Relaxed structures: Fddd Sc2S3(001) on P-3m1 HfSe2(0001)

3 cells of Sc2S3(001) on 10 of HfSe2(0001), with [110] along [1-100]; the film is strained by +4.0% and +2.0% in the plane and −1.2% along its normal. The learned potential PET-MAD placed the film on the substrate, for up to three pairs of terminations. DFT then relaxed up to 6 Å on each side of the interface, with the rest of the substrate held and the rest of the film rigid, and the same atoms of each slab alone.

The interface (40 Hf, 72 S, 48 Sc and 80 Se atoms), relaxed in r2SCAN+rVV10:
240
Lattice="0 6.5034 0 -18.7739 0 0 0 0 57.6" pbc="T T F"
Se -16.899 1.083 6.597
Se -13.144 1.083 6.597
Se -9.389 1.083 6.597
Se -5.635 1.083 6.597
Se -1.88 1.083 6.597
Se -15.022 4.334 6.597
Se -11.267 4.334 6.597
Se -7.512 4.334 6.597
Se -3.757 4.334 6.597
Se -0.003 4.334 6.597
Hf -16.901 3.245 8.151
Hf -13.146 3.245 8.151
Hf -9.391 3.245 8.151
Hf -5.636 3.245 8.151
Hf -1.881 3.245 8.151
Hf -15.023 6.497 8.151
Hf -11.268 6.497 8.151
Hf -7.514 6.497 8.151
Hf -3.759 6.497 8.151
Hf -0.004 6.497 8.151
Se -15.021 2.17 9.702
Se -11.266 2.17 9.702
Se -7.511 2.17 9.702
Se -3.756 2.17 9.702
Se -0.002 2.17 9.702
Se -16.898 5.422 9.702
Se -13.143 5.422 9.702
Se -9.389 5.422 9.702
Se -5.634 5.422 9.702
Se -1.879 5.422 9.702
Se -16.896 1.084 12.808
Se -13.142 1.084 12.808
Se -9.387 1.084 12.808
Se -5.632 1.084 12.808
Se -1.877 1.084 12.808
Se -15.019 4.336 12.808
Se -11.264 4.336 12.808
Se -7.51 4.336 12.808
Se -3.755 4.336 12.808
Se 0 4.336 12.808
Hf -15.019 0 14.363
Hf -11.264 0 14.363
Hf -7.51 0 14.363
Hf -3.755 0 14.363
Hf 0 0 14.363
Hf -16.896 3.252 14.363
Hf -13.142 3.252 14.363
Hf -9.387 3.252 14.363
Hf -5.632 3.252 14.363
Hf -1.877 3.252 14.363
Se -15.019 2.168 15.918
Se -11.264 2.168 15.918
Se -7.51 2.168 15.918
Se -3.755 2.168 15.918
Se 0 2.168 15.918
Se -16.896 5.419 15.918
Se -13.142 5.419 15.918
Se -9.387 5.419 15.918
Se -5.632 5.419 15.918
Se -1.877 5.419 15.918
Se -16.896 1.084 18.998
Se -13.142 1.084 18.998
Se -9.387 1.084 18.998
Se -5.632 1.084 18.998
Se -1.877 1.084 18.998
Se -15.019 4.336 18.998
Se -11.264 4.336 18.998
Se -7.51 4.336 18.998
Se -3.755 4.336 18.998
Se 0 4.336 18.998
Hf -15.019 0 20.554
Hf -11.264 0 20.554
Hf -7.51 0 20.554
Hf -3.755 0 20.554
Hf 0 0 20.554
Hf -16.896 3.252 20.554
Hf -13.142 3.252 20.554
Hf -9.387 3.252 20.554
Hf -5.632 3.252 20.554
Hf -1.877 3.252 20.554
Se -15.019 2.168 22.109
Se -11.264 2.168 22.109
Se -7.51 2.168 22.109
Se -3.755 2.168 22.109
Se 0 2.168 22.109
Se -16.896 5.419 22.109
Se -13.142 5.419 22.109
Se -9.387 5.419 22.109
Se -5.632 5.419 22.109
Se -1.877 5.419 22.109
Se -9.39 1.087 25.145
Se -5.586 1.112 25.129
Se -7.528 4.361 25.132
Se -13.176 1.125 25.235
Se -1.846 1.113 25.198
Se -3.713 4.327 25.164
Se -18.737 4.377 25.233
Se -11.252 4.358 25.182
Se -16.859 1.106 25.275
Se -15.016 4.375 25.265
Hf -11.269 0.036 26.72
Hf -7.468 0.041 26.669
Hf -9.375 3.242 26.711
Hf -5.653 3.289 26.68
Hf -3.744 6.497 26.699
Hf -15 0.021 26.849
Hf -0.002 0.04 26.807
Hf -16.894 3.283 26.81
Hf -13.103 3.299 26.789
Hf -1.848 3.285 26.755
Se -7.483 2.187 28.221
Se -5.64 5.432 28.209
Se -11.214 2.182 28.292
Se -3.77 2.167 28.311
Se -0.016 2.201 28.322
Se -13.071 5.45 28.315
Se -9.345 5.447 28.299
Se -1.901 5.449 28.316
Se -14.987 2.227 28.413
Se -16.895 5.445 28.405
S -8.158 1.276 31.216
S -17.358 1.586 31.222
S -1.85 3.486 31.213
S -11.123 3.783 31.209
S -14.416 5.606 31.225
S -4.816 5.99 31.219
Sc -3.374 1.516 31.299
Sc -15.866 3.58 31.308
Sc -9.616 5.762 31.296
Sc -15.887 0.348 32.878
S -11.141 0.319 32.922
Sc -6.489 0.376 32.926
S -1.847 0.436 32.918
Sc -9.639 2.525 32.859
S -4.882 2.526 32.936
Sc -0.229 2.537 32.926
S -14.358 2.56 32.944
S -17.387 4.645 32.927
Sc -12.753 4.7 32.931
S -8.1 4.737 32.928
Sc -3.334 4.737 32.865
S -8.176 1.412 34.696
S -17.33 1.487 34.711
S -1.909 3.589 34.706
S -11.07 3.66 34.704
S -14.429 5.74 34.71
S -4.805 5.841 34.698
Sc -3.358 1.465 34.788
Sc -15.881 3.613 34.793
Sc -9.622 5.786 34.786
Sc -15.878 0.369 36.547
Sc -9.62 2.537 36.547
Sc -3.362 4.705 36.547
S -1.915 0.349 36.607
S -11.067 0.389 36.608
S -14.431 2.517 36.607
S -4.809 2.556 36.608
S -17.325 4.724 36.608
S -8.173 4.685 36.607
Sc -12.751 1.451 38.284
Sc -6.493 3.619 38.284
Sc -0.235 5.786 38.284
S -17.356 1.405 38.365
S -8.143 1.5 38.365
Sc -3.361 1.454 38.434
Sc -15.877 3.622 38.434
S -11.098 3.572 38.365
S -1.885 3.668 38.365
S -4.84 5.74 38.365
S -14.4 5.836 38.365
Sc -9.62 5.789 38.434
S -1.774 0.26 40.112
S -11.209 0.481 40.11
S -14.29 2.428 40.112
S -4.951 2.649 40.11
S -8.032 4.596 40.112
S -17.467 4.817 40.11
Sc -15.879 0.37 40.186
Sc -9.621 2.538 40.186
Sc -3.363 4.706 40.186
Sc -12.75 1.452 41.983
Sc -6.492 3.62 41.983
Sc -0.234 5.788 41.983
S -17.418 1.343 42.06
S -8.082 1.565 42.06
S -11.16 3.51 42.06
S -1.824 3.733 42.06
S -4.902 5.678 42.06
S -14.34 5.901 42.06
Sc -6.491 0.368 43.735
Sc -0.233 2.535 43.735
Sc -12.749 4.703 43.735
S -1.711 0.32 43.806
S -11.272 0.415 43.804
S -14.227 2.488 43.806
S -5.014 2.583 43.804
S -7.969 4.655 43.806
S -17.53 4.751 43.804
Sc -15.881 0.366 43.887
Sc -9.623 2.534 43.887
Sc -3.365 4.702 43.887
S -17.561 1.433 45.561
Sc -12.749 1.451 45.623
S -7.94 1.472 45.563
S -11.303 3.601 45.561
Sc -6.492 3.619 45.623
S -1.682 3.639 45.563
S -14.198 5.807 45.563
S -5.045 5.769 45.561
Sc -0.234 5.786 45.623
Sc -6.493 0.368 47.372
Sc -0.235 2.536 47.372
Sc -12.751 4.704 47.372
S -11.305 0.329 47.496
S -1.678 0.411 47.495
S -5.047 2.497 47.496
S -14.194 2.579 47.495
S -17.563 4.665 47.496
S -7.936 4.747 47.495
S -8.035 1.422 49.207
S -17.474 1.483 49.207
S -1.777 3.59 49.207
S -11.217 3.651 49.207
S -14.293 5.758 49.207
S -4.959 5.819 49.207
Sc -12.753 1.456 49.339
Sc -3.369 1.453 49.295
Sc -15.885 3.621 49.295
Sc -6.495 3.624 49.339
Sc -9.627 5.789 49.295
Sc -0.237 5.792 49.339
Sc -6.496 0.372 50.775
Sc -0.238 2.54 50.775
Sc -12.754 4.708 50.775
S -11.3 0.176 51.028
S -1.691 0.564 51.024
S -5.042 2.344 51.028
S -14.207 2.731 51.024
S -17.558 4.512 51.028
S -7.949 4.899 51.024

The strained slab of Fddd Sc2S3(001) alone (72 S and 48 Sc atoms), relaxed in r2SCAN+rVV10:
120
Lattice="0 6.5034 0 -18.7739 0 0 0 0 33.6" pbc="T T F"
S -8.159 1.265 6.866
S -17.33 1.645 6.867
S -1.901 3.433 6.865
S -11.072 3.813 6.866
S -14.417 5.601 6.865
S -4.814 5.981 6.866
Sc -3.358 1.456 7.107
Sc -15.874 3.624 7.107
Sc -9.616 5.791 7.108
Sc -15.873 0.372 8.549
Sc -9.616 2.539 8.549
Sc -3.357 4.707 8.549
Sc -6.486 0.37 8.596
Sc -0.229 2.539 8.595
Sc -12.744 4.706 8.595
S -11.148 0.337 8.682
S -1.826 0.405 8.681
S -4.89 2.505 8.682
S -14.341 2.572 8.681
S -17.407 4.673 8.682
S -8.083 4.74 8.682
S -8.17 1.419 10.395
S -17.319 1.492 10.393
S -1.911 3.587 10.395
S -11.061 3.659 10.394
S -14.427 5.755 10.395
S -4.803 5.827 10.393
Sc -3.357 1.456 10.524
Sc -15.873 3.623 10.524
Sc -9.616 5.791 10.524
Sc -15.873 0.371 12.262
S -11.062 0.391 12.323
S -1.91 0.351 12.323
S -14.426 2.519 12.323
Sc -9.615 2.539 12.262
S -4.804 2.558 12.323
S -17.32 4.726 12.323
S -8.168 4.687 12.323
Sc -3.357 4.707 12.262
Sc -12.746 1.453 14
Sc -6.488 3.62 14
Sc -0.23 5.788 14
S -17.351 1.406 14.081
S -8.137 1.502 14.08
Sc -3.356 1.456 14.149
Sc -15.872 3.624 14.149
S -11.093 3.574 14.081
S -1.879 3.67 14.08
S -4.835 5.742 14.081
S -14.395 5.838 14.08
Sc -9.614 5.791 14.149
S -1.769 0.262 15.827
S -11.204 0.483 15.825
S -14.285 2.43 15.827
S -4.946 2.651 15.825
S -8.027 4.598 15.827
S -17.462 4.819 15.825
Sc -15.874 0.372 15.902
Sc -9.616 2.54 15.902
Sc -3.358 4.708 15.902
Sc -12.745 1.454 17.698
Sc -6.487 3.622 17.698
Sc -0.229 5.79 17.698
S -17.413 1.345 17.775
S -8.077 1.567 17.775
S -11.155 3.512 17.775
S -1.819 3.735 17.775
S -4.897 5.68 17.775
S -14.335 5.903 17.775
Sc -6.486 0.37 19.45
Sc -0.228 2.537 19.45
Sc -12.744 4.705 19.45
S -1.706 0.322 19.522
S -11.267 0.417 19.52
S -14.222 2.49 19.522
S -5.009 2.585 19.52
S -7.964 4.657 19.522
S -17.525 4.753 19.52
Sc -15.876 0.368 19.602
Sc -9.618 2.536 19.602
Sc -3.36 4.704 19.602
S -17.556 1.435 21.277
Sc -12.744 1.453 21.338
S -7.935 1.474 21.279
S -11.298 3.603 21.277
Sc -6.487 3.62 21.338
S -1.677 3.641 21.279
S -14.193 5.809 21.279
S -5.04 5.771 21.277
Sc -0.229 5.788 21.338
Sc -6.488 0.37 23.087
Sc -0.23 2.538 23.087
Sc -12.746 4.706 23.087
S -11.3 0.331 23.212
S -1.673 0.413 23.211
S -5.042 2.499 23.212
S -14.189 2.581 23.211
S -17.558 4.666 23.212
S -7.931 4.749 23.211
S -8.03 1.424 24.922
S -17.469 1.485 24.923
S -1.772 3.592 24.922
S -11.211 3.653 24.923
S -14.288 5.76 24.922
S -4.954 5.821 24.923
Sc -3.364 1.455 25.01
Sc -15.88 3.623 25.01
Sc -9.622 5.791 25.01
Sc -12.748 1.458 25.054
Sc -6.49 3.626 25.054
Sc -0.232 5.794 25.054
Sc -6.491 0.374 26.49
Sc -0.233 2.542 26.49
Sc -12.749 4.71 26.49
S -11.295 0.178 26.743
S -1.686 0.566 26.739
S -5.037 2.346 26.743
S -14.202 2.733 26.739
S -17.553 4.514 26.743
S -7.944 4.901 26.739
